Relaxed crystal structures

PaIr3 (Pm-3m), relaxed in r2SCAN:
{"group": "Pm-3m", "cell": {"a": 4.063}, "sites": [["Pa", "1a", 0, 0, 0], ["Ir", "3c", 0, 0.5, 0.5]]}

TiIr3 (Pm-3m), relaxed in r2SCAN:
{"group": "Pm-3m", "cell": {"a": 3.851}, "sites": [["Ti", "1a", 0, 0, 0], ["Ir", "3c", 0, 0.5, 0.5]]}

TaIr3 (Pm-3m), relaxed in r2SCAN:
{"group": "Pm-3m", "cell": {"a": 3.898}, "sites": [["Ta", "1a", 0, 0, 0], ["Ir", "3c", 0, 0.5, 0.5]]}

BaIr (P4/mmm), relaxed in r2SCAN:
{"group": "P4/mmm", "cell": {"a": 3.938, "c": 3.424}, "sites": [["Ba", "1a", 0, 0, 0], ["Ir", "1d", 0.5, 0.5, 0.5]]}

MoIr3 (Pm-3m), relaxed in r2SCAN:
{"group": "Pm-3m", "cell": {"a": 3.864}, "sites": [["Mo", "1a", 0, 0, 0], ["Ir", "3c", 0, 0.5, 0.5]]}

MgIr3 (Pm-3m), relaxed in r2SCAN:
{"group": "Pm-3m", "cell": {"a": 3.868}, "sites": [["Mg", "1a", 0, 0, 0], ["Ir", "3c", 0, 0.5, 0.5]]}

ReIr3 (Pm-3m), relaxed in PBE:
{"group": "Pm-3m", "cell": {"a": 3.874}, "sites": [["Re", "1a", 0, 0, 0], ["Ir", "3c", 0, 0.5, 0.5]]}

ReIr3 (Pm-3m), relaxed in r2SCAN:
{"group": "Pm-3m", "cell": {"a": 3.849}, "sites": [["Re", "1a", 0, 0, 0], ["Ir", "3c", 0, 0.5, 0.5]]}

WIr3 (Pm-3m), relaxed in r2SCAN:
{"group": "Pm-3m", "cell": {"a": 3.87}, "sites": [["W", "1a", 0, 0, 0], ["Ir", "3c", 0, 0.5, 0.5]]}
